Relaxed structures from a DFT study of S substituting for Ti at the metastable form of the coincidence interface of C54 TiSi2(001) with N-terminated wurtzite AlN(000-1)

They can include metastable forms and reference structures, such as a clean host or a free molecule. Learned potentials proposed many of the starting structures, and made any amorphous part.

A periodic cell (SSi64Ti31), relaxed in r2SCAN:
96
Lattice="9.5577 0 0 4.7789 8.228 8.5215 4.7789 -8.228 8.5215" pbc="T T T"
Ti 6.288 -1.979 2.053
Ti 1.5 -1.935 2.052
Si 3.887 -0.618 2.059
Si 8.673 -0.629 2.053
Si 1.493 0.834 2.058
Si 6.285 0.816 2.057
Si 5.097 2.869 4.142
Ti 2.665 -4.029 4.172
Ti 7.461 -3.974 4.205
Si 5.06 -2.672 4.182
Si 9.874 -2.693 4.183
Si 2.685 -1.221 4.192
Si 7.474 -1.224 4.18
Ti 5.085 0.103 4.175
Ti 9.866 0.115 4.192
Si 2.7 1.44 4.179
Si 7.478 1.44 4.163
Si 9.867 2.876 4.173
Si 3.939 3.501 6.218
Ti 6.287 -6.059 6.309
Ti 11.054 -6.063 6.316
Si 3.872 -4.714 6.31
Si 8.687 -4.737 6.311
Si 6.265 -3.277 6.309
Si 11.054 -3.284 6.308
Ti 8.661 -1.965 6.3
Ti 3.886 -1.938 6.314
Si 6.273 -0.594 6.308
Si 11.056 -0.607 6.332
Si 8.643 0.815 6.293
Si 3.91 0.856 6.322
Ti 6.289 2.171 6.274
Ti 11.068 2.16 6.301
Si 8.674 3.507 6.295
Si 11.071 4.933 6.294
Si 6.294 4.957 6.277
Si 12.354 2.986 8.314
Ti 12.256 -8.098 8.45
Si 5.088 -6.777 8.437
Si 7.477 -5.34 8.436
Si 12.253 -5.337 8.437
Ti 5.082 -4.007 8.427
Ti 9.865 -3.992 8.445
Si 7.459 -2.678 8.43
Si 12.253 -2.661 8.433
Si 5.089 -1.175 8.437
Si 9.827 -1.229 8.443
Ti 7.447 0.135 8.444
Si 5.087 1.544 8.439
Si 9.787 1.502 8.389
Si 7.45 2.91 8.417
Ti 9.87 4.234 8.429
Ti 5.088 4.269 8.387
Si 12.258 5.546 8.447
Si 7.463 5.567 8.428
Si 5.079 7.018 8.444
Ti 7.47 -8.118 8.466
Si 9.875 -6.771 8.457
Ti 12.242 0.157 8.478
Si 9.862 7.005 8.459
S 12.491 1.964 10.406
Si 10.7 0.643 10.458
Si 6.22 3.491 10.549
Ti 8.663 -6.071 10.563
Ti 13.444 -6.069 10.563
Si 6.272 -4.74 10.555
Si 11.065 -4.722 10.554
Si 8.661 -3.296 10.56
Si 13.446 -3.296 10.564
Ti 6.27 -1.977 10.566
Ti 11.055 -1.946 10.566
Si 13.495 -0.782 10.575
Si 8.547 -0.668 10.6
Si 6.223 0.833 10.589
Ti 8.604 2.16 10.567
Si 10.836 3.588 10.63
Si 8.599 4.962 10.555
Si 13.497 5.026 10.582
Ti 7.464 -4.005 12.671
Ti 12.252 -4.018 12.69
Si 9.859 -2.68 12.688
Si 14.627 -2.697 12.701
Si 7.444 -1.245 12.724
Si 12.241 -1.166 12.698
Ti 9.85 0.094 12.718
Si 7.448 1.428 12.713
Si 9.835 2.839 12.711
Si 14.571 2.806 12.657
Ti 14.646 0.061 12.753
Si 12.387 1.428 12.78
Ti 8.679 -1.958 14.831
Ti 13.458 -1.939 14.827
Si 11.065 -0.597 14.846
Si 8.666 0.83 14.84
Si 15.846 -0.614 14.868
Si 13.474 0.83 14.898

A periodic cell (SSi64Ti31), relaxed in r2SCAN:
96
Lattice="9.5577 0 0 4.7789 8.228 8.5215 4.7789 -8.228 8.5215" pbc="T T T"
Ti 1.22 -2.04 2.136
Ti 6.001 -2.044 2.141
Si 3.611 -0.73 2.129
Si 8.403 -0.726 2.129
Si 1.218 0.712 2.117
Si 6 0.716 2.119
Ti 8.393 2.041 2.116
Ti 4.818 -0.016 4.244
Si 2.416 1.335 4.215
Si 7.208 1.318 4.24
Si 4.81 2.756 4.215
Si 9.575 2.773 4.24
Ti 2.415 -4.126 4.287
Ti 7.193 -4.091 4.276
Si 4.813 -2.79 4.266
Si 9.608 -2.808 4.277
Si 2.417 -1.337 4.269
Si 7.217 -1.333 4.262
Ti 9.6 0.007 4.265
Ti 7.185 4.088 4.265
Si 3.582 0.716 6.328
Ti 10.766 2.023 6.333
Ti 6.017 2.062 6.332
Si 3.644 3.373 6.328
Si 8.415 -4.865 6.37
Si 3.614 -4.843 6.403
Si 6.008 -3.418 6.403
Si 10.773 -3.411 6.397
Ti 3.612 -2.076 6.39
Ti 8.39 -2.077 6.392
Si 6.016 -0.754 6.374
Si 10.783 -0.745 6.393
Si 8.386 0.716 6.387
Si 8.398 3.372 6.386
Si 6.001 4.833 6.393
Si 10.77 4.843 6.376
Ti 3.615 6.162 6.389
Ti 8.395 6.161 6.392
Si 4.966 1.066 8.309
Si 11.818 3.019 8.31
Ti 11.979 -8.228 8.52
Si 4.814 -6.894 8.513
Si 9.583 -6.907 8.503
Si 7.201 -5.458 8.505
Si 11.972 -5.471 8.514
Ti 4.806 -4.133 8.521
Ti 9.587 -4.126 8.525
Si 7.204 -2.807 8.526
Si 11.973 -2.807 8.517
Si 4.804 -1.391 8.538
Si 9.596 -1.354 8.53
Ti 7.205 -0.018 8.543
Ti 12.001 0.003 8.524
Si 9.61 1.331 8.514
Si 7.174 2.759 8.514
Ti 4.784 4.089 8.524
Ti 9.58 4.11 8.542
Si 7.189 5.443 8.528
Si 11.981 5.48 8.536
Si 4.812 6.895 8.517
Si 9.581 6.896 8.527
Ti 7.199 8.221 8.524
S 13.174 2.045 9.668
Ti 8.392 -6.188 10.628
Si 6.007 -4.856 10.639
Si 10.789 -4.853 10.638
Si 8.395 -3.412 10.652
Si 13.162 -3.414 10.653
Ti 6.005 -2.102 10.662
Ti 10.786 -2.105 10.658
Si 13.154 -0.878 10.697
Si 8.411 -0.768 10.672
Si 6.133 0.62 10.74
Si 10.704 0.604 10.671
Ti 8.392 2.043 10.657
Si 6.084 3.485 10.672
Si 10.651 3.463 10.739
Si 8.376 4.857 10.674
Si 13.19 4.967 10.699
Si 12.048 1.406 12.676
Si 14.293 2.684 12.679
Ti 7.188 -4.116 12.766
Si 9.588 -2.801 12.789
Si 14.345 -2.805 12.783
Si 7.194 -1.348 12.788
Si 11.956 -1.33 12.799
Ti 9.592 -0.009 12.808
Ti 14.371 -0.042 12.798
Si 7.215 1.347 12.813
Si 9.569 2.741 12.814
Si 10.793 -0.727 14.918
Si 15.558 -0.723 14.923
Si 8.396 0.704 14.926
Si 13.15 0.726 14.892
Ti 10.791 2.036 14.898
Ti 15.552 2.048 14.898

A periodic cell (Al36N36SSi54Ti26), relaxed in r2SCAN with the first 30 atoms held:
153
Lattice="9.5153 0 0 4.7153 8.2648 0 0.8578 1.5843 25.1035" pbc="T T T"
N 3.264 2.288 20.747
N 4.846 5.055 20.742
N 11.171 5.067 20.727
N 8.016 5.071 20.821
N 9.573 7.799 20.839
N 6.41 7.801 20.876
N 6.425 2.31 20.958
N 9.617 2.317 20.951
N 12.746 7.788 20.97
Al 4.761 3.267 21.393
Al 11.278 3.281 21.377
Al 6.401 5.943 21.395
Al 12.765 5.861 21.38
Al 9.617 5.959 21.353
Al 7.999 8.756 21.404
Al 8.016 3.275 21.486
Al 11.121 8.715 21.503
Al 14.354 8.726 21.539
Si 3.304 4.128 23.579
Ti 5.778 2.685 23.942
Si 5.774 5.519 23.864
Si 10.285 5.495 23.869
Si 7.996 9.505 23.86
Ti 10.445 2.698 23.997
Si 8.1 3.957 23.974
Ti 8.064 6.863 24.004
Ti 12.829 6.898 23.989
Si 5.597 8.288 24.005
Si 10.604 8.311 23.977
Si 12.884 9.576 24.112
Si 3.567 1.756 0.897
Ti 10.767 3.145 0.862
Si 1.323 0.412 0.975
Si 6.03 0.395 1.015
Si 8.372 1.745 1.011
Ti 6 3.145 0.967
Si 3.66 4.539 0.97
Si 8.423 4.541 0.98
Si 5.938 5.883 0.989
Si 10.719 5.883 1.004
Ti 8.352 7.272 0.958
Ti 13.128 7.269 1.105
Si 3.614 0.419 3.103
Si 5.908 1.747 3.121
Si 1.153 1.763 3.08
Ti 3.57 3.118 3.101
Ti 8.314 3.149 3.125
Si 5.963 4.528 3.12
Si 10.735 4.497 3.092
Si 3.508 5.833 3.15
Si 8.262 5.883 3.112
Ti 5.913 7.277 3.122
Ti 10.677 7.262 3.141
Si 8.356 0.419 3.158
Ti 2.341 1.038 5.244
Si 9.51 2.414 5.238
Si 2.311 3.752 5.225
Si 7.058 3.789 5.235
Ti 9.471 5.171 5.228
Ti 7.104 1.035 5.256
Si 4.75 2.412 5.271
Ti 4.709 5.161 5.257
Si 7.112 6.58 5.258
Si 11.871 6.579 5.261
Si 4.659 7.913 5.251
Si 9.396 7.93 5.262
Si 7.067 2.421 7.33
Ti 11.834 5.149 7.332
Ti 9.463 1.031 7.39
Si 2.329 2.431 7.412
Si 4.607 3.759 7.357
Si 9.431 3.78 7.359
Ti 7.004 5.178 7.392
Si 4.638 6.602 7.377
Si 9.416 6.558 7.352
Si 6.975 7.894 7.402
Si 11.749 7.904 7.438
Ti 4.667 1.02 7.5
Si 8.136 1.758 9.376
Si 8.323 4.516 9.431
Si 10.639 5.806 9.353
Ti 5.837 3.026 9.453
Si 3.501 4.423 9.522
Si 5.719 5.987 9.496
Ti 10.48 3.01 9.578
Ti 8.104 7.12 9.584
Si 5.846 8.55 9.613
Si 3.39 1.893 9.716
Ti 12.911 7.258 9.689
Si 10.453 8.405 9.688
Si 9.339 0.859 11.537
S 5.815 4.047 11.508
Ti 9.573 5.672 11.507
Si 8.333 8.657 11.528
Si 6.941 0.826 11.589
Ti 8.068 3.216 11.568
Si 12.44 5.739 11.686
Si 7.061 5.825 11.692
Si 11.234 3.703 11.787
N 8.12 8.788 13.322
N 14.437 8.778 13.348
N 6.544 6.069 13.44
N 11.288 8.755 13.386
N 11.309 3.242 13.532
N 12.874 5.984 13.451
N 8.136 3.235 13.615
N 9.697 6.033 13.574
N 4.956 3.226 14.007
Al 4.956 5.067 14.029
Al 8.125 5.08 14.049
Al 9.71 7.843 14.007
Al 12.867 7.825 13.989
Al 6.502 7.871 13.957
Al 3.384 2.336 14.066
Al 6.547 2.325 14.104
Al 9.699 2.322 14.059
Al 11.259 5.107 14.083
N 9.688 2.301 15.945
N 4.913 5.168 15.944
N 12.829 7.84 15.886
N 6.475 7.857 15.863
N 9.657 7.87 15.906
N 3.263 2.269 15.962
N 6.58 2.261 16
N 8.065 5.081 15.951
N 11.259 5.077 15.963
Al 4.927 3.235 16.268
Al 8.1 3.229 16.511
Al 11.247 3.221 16.505
Al 6.49 6.027 16.484
Al 9.647 6.014 16.457
Al 12.844 6.022 16.492
Al 8.045 8.742 16.501
Al 11.252 8.744 16.534
Al 14.403 8.749 16.512
N 4.902 3.227 18.299
N 8.072 3.23 18.429
N 11.214 3.228 18.386
N 6.471 6.012 18.374
N 9.624 6.006 18.351
N 12.804 6.018 18.377
N 8.026 8.719 18.384
N 11.217 8.732 18.442
N 14.368 8.742 18.426
Al 3.318 2.315 18.864
Al 4.88 5.053 18.857
Al 8.046 5.078 18.92
Al 11.21 5.078 18.862
Al 9.612 7.817 18.945
Al 6.456 2.326 18.954
Al 9.648 2.316 19.003
Al 6.443 7.819 18.977
Al 12.791 7.814 19.023

A periodic cell (Al36N36SSi54Ti26), relaxed in r2SCAN with the first 30 atoms held:
153
Lattice="9.5153 0 0 4.7153 8.2648 0 0.8578 1.5843 25.1035" pbc="T T T"
N 3.264 2.288 20.747
N 4.846 5.055 20.742
N 11.171 5.067 20.727
N 8.016 5.071 20.821
N 9.573 7.799 20.839
N 6.41 7.801 20.876
N 6.425 2.31 20.958
N 9.617 2.317 20.951
N 12.746 7.788 20.97
Al 4.761 3.267 21.393
Al 11.278 3.281 21.377
Al 6.401 5.943 21.395
Al 12.765 5.861 21.38
Al 9.617 5.959 21.353
Al 7.999 8.756 21.404
Al 8.016 3.275 21.486
Al 11.121 8.715 21.503
Al 14.354 8.726 21.539
Si 3.304 4.128 23.579
Ti 5.778 2.685 23.942
Si 5.774 5.519 23.864
Si 10.285 5.495 23.869
Si 7.996 9.505 23.86
Ti 10.445 2.698 23.997
Si 8.1 3.957 23.974
Ti 8.064 6.863 24.004
Ti 12.829 6.898 23.989
Si 5.597 8.288 24.005
Si 10.604 8.311 23.977
Si 12.884 9.576 24.112
Si 3.636 1.845 0.907
Ti 10.836 3.234 0.853
Ti 8.421 7.37 0.95
Si 1.39 0.505 0.959
Si 6.096 0.497 1.011
Si 8.439 1.84 1.012
Ti 6.073 3.243 0.967
Si 3.729 4.632 0.961
Si 8.492 4.636 0.967
Si 6.008 5.982 0.993
Si 10.785 5.976 1.006
Ti 13.195 7.368 1.104
Si 3.754 0.533 3.079
Si 1.286 1.873 3.068
Si 6.049 1.86 3.128
Ti 3.704 3.236 3.097
Ti 8.448 3.264 3.114
Si 6.106 4.647 3.119
Si 10.87 4.605 3.077
Si 8.402 5.997 3.101
Ti 6.047 7.394 3.109
Ti 10.818 7.374 3.133
Si 8.492 0.535 3.158
Si 3.655 5.949 3.16
Ti 2.539 1.228 5.22
Si 9.699 2.605 5.21
Si 2.495 3.955 5.223
Si 7.246 3.967 5.243
Ti 9.658 5.359 5.211
Si 7.307 6.772 5.224
Si 4.848 8.086 5.241
Si 9.594 8.099 5.238
Ti 7.29 1.227 5.274
Si 4.936 2.621 5.251
Ti 4.903 5.349 5.268
Si 12.063 6.744 5.254
Ti 9.695 1.229 7.343
Si 9.667 3.988 7.313
Ti 4.926 1.22 7.384
Si 2.575 2.616 7.367
Si 7.286 2.639 7.395
Si 4.9 3.961 7.413
Ti 12.035 5.343 7.362
Ti 7.23 5.405 7.357
Si 9.644 6.74 7.362
Si 4.9 6.792 7.392
Si 7.206 8.123 7.378
Si 11.993 8.089 7.414
Si 8.376 4.506 9.291
Si 8.544 1.94 9.41
Si 10.962 6.301 9.392
Si 3.732 1.98 9.47
Ti 10.87 3.418 9.471
Si 3.757 4.741 9.489
Si 6.078 6.273 9.54
Ti 8.45 7.445 9.571
Si 10.775 8.709 9.551
Si 6.141 8.812 9.595
Ti 6.136 3.313 9.651
Ti 13.238 7.542 9.659
S 9.476 5.516 10.928
Ti 8.417 3.213 11.529
Si 6.944 1.039 11.606
Ti 4.126 3.321 11.553
Si 3.749 5.915 11.64
Si 9.364 0.738 11.703
Si 6.082 5.225 11.666
Si 7.862 8.975 11.65
Si 1.55 2.543 11.79
N 11.17 8.742 13.336
N 6.426 5.821 13.409
N 12.742 5.921 13.419
N 7.975 8.629 13.467
N 14.303 8.613 13.489
N 4.763 3.134 13.556
N 11.166 3.092 13.554
N 8.045 3.197 13.574
N 9.605 5.93 13.835
Al 6.417 2.309 14.015
Al 11.146 4.986 14.028
Al 6.394 7.675 13.98
Al 9.602 7.744 13.983
Al 12.691 7.748 14.013
Al 3.248 2.186 14.121
Al 9.555 2.217 14.112
Al 4.804 4.957 14.056
Al 8.047 5.009 14.086
N 6.432 2.254 15.927
N 4.825 5.018 15.939
N 11.234 4.965 15.946
N 6.39 7.741 15.89
N 9.593 7.845 15.919
N 12.719 7.767 15.908
N 3.243 2.228 15.989
N 9.589 2.226 15.985
N 7.958 4.991 15.988
Al 9.597 5.95 16.317
Al 4.848 3.163 16.478
Al 7.999 3.17 16.519
Al 11.176 3.159 16.51
Al 6.412 5.929 16.505
Al 12.755 5.938 16.492
Al 7.984 8.658 16.494
Al 11.155 8.711 16.522
Al 14.319 8.662 16.514
N 9.589 5.965 18.299
N 4.862 3.186 18.372
N 8.015 3.182 18.435
N 11.17 3.182 18.392
N 6.418 5.965 18.386
N 12.767 5.975 18.376
N 7.977 8.681 18.384
N 11.177 8.716 18.436
N 14.324 8.695 18.43
Al 3.26 2.265 18.884
Al 4.838 5.035 18.886
Al 8.023 5.049 18.899
Al 11.16 5.046 18.851
Al 9.576 7.772 18.922
Al 6.431 2.284 19.003
Al 9.605 2.275 18.999
Al 6.403 7.782 18.976
Al 12.748 7.782 19.015

A periodic cell (Al36N36SSi54Ti26), relaxed in r2SCAN with the first 30 atoms held:
153
Lattice="9.5153 0 0 4.7153 8.2648 0 0.8578 1.5843 25.1035" pbc="T T T"
N 3.264 2.288 20.747
N 4.846 5.055 20.742
N 11.171 5.067 20.727
N 8.016 5.071 20.821
N 9.573 7.799 20.839
N 6.41 7.801 20.876
N 6.425 2.31 20.958
N 9.617 2.317 20.951
N 12.746 7.788 20.97
Al 4.761 3.267 21.393
Al 11.278 3.281 21.377
Al 6.401 5.943 21.395
Al 12.765 5.861 21.38
Al 9.617 5.959 21.353
Al 7.999 8.756 21.404
Al 8.016 3.275 21.486
Al 11.121 8.715 21.503
Al 14.354 8.726 21.539
Si 3.304 4.128 23.579
Ti 5.778 2.685 23.942
Si 5.774 5.519 23.864
Si 10.285 5.495 23.869
Si 7.996 9.505 23.86
Ti 10.445 2.698 23.997
Si 8.1 3.957 23.974
Ti 8.064 6.863 24.004
Ti 12.829 6.898 23.989
Si 5.597 8.288 24.005
Si 10.604 8.311 23.977
Si 12.884 9.576 24.112
Si 3.598 1.789 0.897
Ti 10.798 3.178 0.852
Ti 8.38 7.307 0.949
Si 1.352 0.446 0.962
Si 6.057 0.439 1.011
Si 8.401 1.784 1.011
Ti 6.031 3.183 0.963
Si 3.691 4.578 0.961
Si 8.45 4.577 0.972
Si 5.965 5.916 0.991
Si 10.749 5.918 0.999
Ti 13.156 7.309 1.101
Si 3.682 0.463 3.079
Si 1.218 1.804 3.066
Si 5.975 1.791 3.131
Ti 3.636 3.163 3.084
Ti 8.377 3.193 3.116
Si 10.791 4.54 3.072
Si 6.034 4.569 3.12
Si 3.577 5.876 3.145
Si 8.329 5.926 3.098
Ti 5.975 7.324 3.107
Ti 10.742 7.307 3.124
Si 8.41 0.464 3.158
Ti 2.44 1.112 5.221
Si 9.589 2.475 5.216
Si 2.401 3.833 5.188
Si 7.141 3.837 5.248
Ti 9.553 5.236 5.215
Si 7.192 6.652 5.223
Si 11.951 6.664 5.23
Si 4.753 7.991 5.233
Si 9.493 7.994 5.234
Ti 7.191 1.129 5.285
Si 4.837 2.512 5.263
Ti 4.793 5.227 5.256
Si 2.484 2.535 7.327
Si 9.529 3.822 7.312
Ti 11.953 5.241 7.268
Ti 7.166 5.304 7.341
Si 9.563 6.633 7.343
Si 4.748 6.673 7.331
Ti 4.785 1.062 7.429
Ti 9.561 1.106 7.369
Si 7.087 7.976 7.373
Si 7.063 2.572 7.461
Si 4.867 3.831 7.453
Si 11.886 8.005 7.45
Si 3.362 1.713 9.428
Si 8.268 1.809 9.374
Si 3.546 4.584 9.396
Si 8.605 4.693 9.378
Si 10.831 5.868 9.355
Si 5.888 6.188 9.445
Ti 10.687 3.122 9.506
Ti 8.22 7.243 9.598
Ti 13.049 7.322 9.71
Si 10.6 8.356 9.668
Si 5.915 8.672 9.656
S 6.175 4.071 10.811
Ti 4.159 3.11 11.359
Ti 8.224 3.229 11.544
Ti 9.685 5.726 11.519
Si 9.356 0.834 11.621
Si 6.96 0.873 11.61
Si 8.331 8.84 11.644
Si 12.525 5.591 11.737
Si 7.152 5.842 11.669
Si 11.178 3.627 11.907
N 6.488 5.984 13.371
N 11.254 8.735 13.403
N 14.406 8.728 13.415
N 4.825 3.185 13.51
N 12.824 5.975 13.529
N 8.053 8.691 13.463
N 8.066 3.212 13.595
N 9.674 6.015 13.605
N 11.206 3.213 13.668
Al 6.442 2.323 14.004
Al 4.893 5.009 13.968
Al 8.103 5.05 14.027
Al 6.453 7.79 13.983
Al 9.675 7.814 14.038
Al 12.816 7.804 14.013
Al 3.306 2.276 14.076
Al 9.613 2.279 14.097
Al 11.215 5.095 14.122
N 6.463 2.286 15.924
N 4.888 5.059 15.897
N 8.033 5.058 15.938
N 6.431 7.806 15.888
N 9.633 7.844 15.934
N 12.793 7.824 15.912
N 3.283 2.274 15.966
N 9.627 2.27 15.977
N 11.225 5.059 16
Al 4.886 3.211 16.457
Al 8.036 3.211 16.491
Al 11.209 3.204 16.494
Al 6.455 5.976 16.477
Al 9.616 5.993 16.467
Al 12.819 5.99 16.477
Al 8.019 8.713 16.491
Al 11.211 8.745 16.52
Al 14.366 8.718 16.529
N 4.882 3.213 18.36
N 8.035 3.212 18.416
N 11.195 3.209 18.381
N 6.445 5.988 18.367
N 9.6 5.991 18.359
N 12.797 6 18.367
N 8.003 8.708 18.378
N 11.2 8.736 18.433
N 14.351 8.726 18.437
Al 3.281 2.292 18.883
Al 4.862 5.056 18.884
Al 8.027 5.063 18.922
Al 11.195 5.064 18.857
Al 9.595 7.808 18.942
Al 6.449 2.308 18.996
Al 9.625 2.303 18.998
Al 6.426 7.803 18.977
Al 12.774 7.803 19.019

A periodic cell (Al36N36SSi54Ti26), relaxed in r2SCAN with the first 30 atoms held:
153
Lattice="9.5153 0 0 4.7153 8.2648 0 0.8578 1.5843 25.1035" pbc="T T T"
N 3.264 2.288 20.747
N 4.846 5.055 20.742
N 11.171 5.067 20.727
N 8.016 5.071 20.821
N 9.573 7.799 20.839
N 6.41 7.801 20.876
N 6.425 2.31 20.958
N 9.617 2.317 20.951
N 12.746 7.788 20.97
Al 4.761 3.267 21.393
Al 11.278 3.281 21.377
Al 6.401 5.943 21.395
Al 12.765 5.861 21.38
Al 9.617 5.959 21.353
Al 7.999 8.756 21.404
Al 8.016 3.275 21.486
Al 11.121 8.715 21.503
Al 14.354 8.726 21.539
Si 3.304 4.128 23.579
Ti 5.778 2.685 23.942
Si 5.774 5.519 23.864
Si 10.285 5.495 23.869
Si 7.996 9.505 23.86
Ti 10.445 2.698 23.997
Si 8.1 3.957 23.974
Ti 8.064 6.863 24.004
Ti 12.829 6.898 23.989
Si 5.597 8.288 24.005
Si 10.604 8.311 23.977
Si 12.884 9.576 24.112
Si 3.634 1.812 0.908
Ti 10.833 3.203 0.856
Si 1.389 0.473 0.963
Si 6.088 0.465 1.004
Si 8.437 1.811 1.013
Ti 6.068 3.215 0.963
Si 3.724 4.601 0.952
Si 8.489 4.603 0.972
Si 10.783 5.945 1.006
Si 6.008 5.955 0.995
Ti 8.417 7.336 0.955
Ti 13.189 7.336 1.099
Si 3.774 0.491 3.086
Si 8.525 0.488 3.148
Si 1.308 1.831 3.083
Si 6.069 1.828 3.108
Ti 3.725 3.198 3.084
Ti 8.475 3.219 3.121
Si 6.13 4.601 3.112
Si 10.884 4.566 3.081
Si 3.682 5.909 3.14
Si 8.426 5.955 3.117
Ti 6.076 7.349 3.121
Ti 10.842 7.338 3.127
Ti 2.552 1.15 5.236
Ti 7.303 1.155 5.225
Si 4.944 2.551 5.221
Si 2.515 3.889 5.212
Si 7.27 3.908 5.242
Ti 4.916 5.295 5.241
Ti 9.678 5.28 5.236
Si 12.073 6.668 5.229
Si 9.608 8.018 5.234
Si 9.72 2.541 5.25
Si 7.325 6.688 5.256
Si 4.874 8.036 5.261
Si 7.401 2.543 7.311
Si 4.883 3.911 7.321
Si 12.102 7.99 7.329
Ti 9.755 1.148 7.42
Ti 4.978 1.151 7.356
Si 2.572 2.562 7.351
Si 9.67 3.922 7.401
Ti 7.298 5.289 7.408
Ti 12.09 5.286 7.353
Si 4.97 6.727 7.381
Si 9.71 6.668 7.399
Si 7.29 8.004 7.409
Si 3.686 1.875 9.389
Ti 6.164 3.252 9.365
Si 11.038 8.761 9.364
Si 8.489 1.913 9.53
Si 3.833 4.684 9.512
Si 10.868 5.884 9.458
Ti 10.848 3.14 9.564
Si 8.53 4.52 9.553
Si 6.052 6.063 9.565
Ti 8.546 7.361 9.649
Ti 13.236 7.422 9.623
Si 6.241 8.618 9.666
S 6.281 2.102 11.336
Si 9.545 0.793 11.464
Ti 4.231 3.2 11.504
Ti 9.645 5.583 11.623
Si 7.102 5.676 11.596
Si 3.318 0.743 11.657
Si 12.306 5.873 11.735
Si 10.958 7.968 11.655
Si 11.293 3.615 11.935
N 6.414 5.957 13.333
N 14.302 8.794 13.301
N 11.092 8.578 13.448
N 12.764 6.013 13.53
N 7.947 8.71 13.472
N 4.737 3.257 13.552
N 11.132 3.231 13.685
N 9.541 5.921 13.662
N 7.962 3.192 13.754
Al 6.376 2.285 13.935
Al 6.354 7.789 13.941
Al 4.827 5.06 14.013
Al 12.736 7.839 14.014
Al 3.221 2.298 14.09
Al 9.513 2.327 14.079
Al 7.971 4.981 14.083
Al 9.517 7.738 14.082
Al 11.147 5.095 14.154
N 6.362 2.243 15.91
N 4.825 5.072 15.922
N 6.351 7.804 15.861
N 12.74 7.837 15.913
N 3.225 2.274 15.976
N 9.594 2.256 15.979
N 7.949 5.067 15.991
N 11.172 5.064 16.023
N 9.539 7.812 15.965
Al 7.96 3.184 16.403
Al 4.832 3.202 16.452
Al 11.154 3.198 16.5
Al 6.392 5.988 16.497
Al 9.542 5.974 16.488
Al 12.763 6.003 16.489
Al 7.945 8.709 16.491
Al 11.132 8.73 16.509
Al 14.311 8.725 16.533
N 4.847 3.215 18.362
N 7.995 3.201 18.391
N 11.162 3.209 18.39
N 6.406 5.996 18.383
N 9.566 5.981 18.378
N 12.763 6.004 18.378
N 7.96 8.708 18.382
N 11.159 8.726 18.432
N 14.316 8.723 18.443
Al 3.251 2.292 18.879
Al 7.991 5.047 18.905
Al 4.83 5.056 18.882
Al 11.164 5.062 18.856
Al 9.559 7.803 18.936
Al 6.422 2.304 18.975
Al 9.586 2.306 18.982
Al 6.391 7.806 18.982
Al 12.74 7.805 19.015
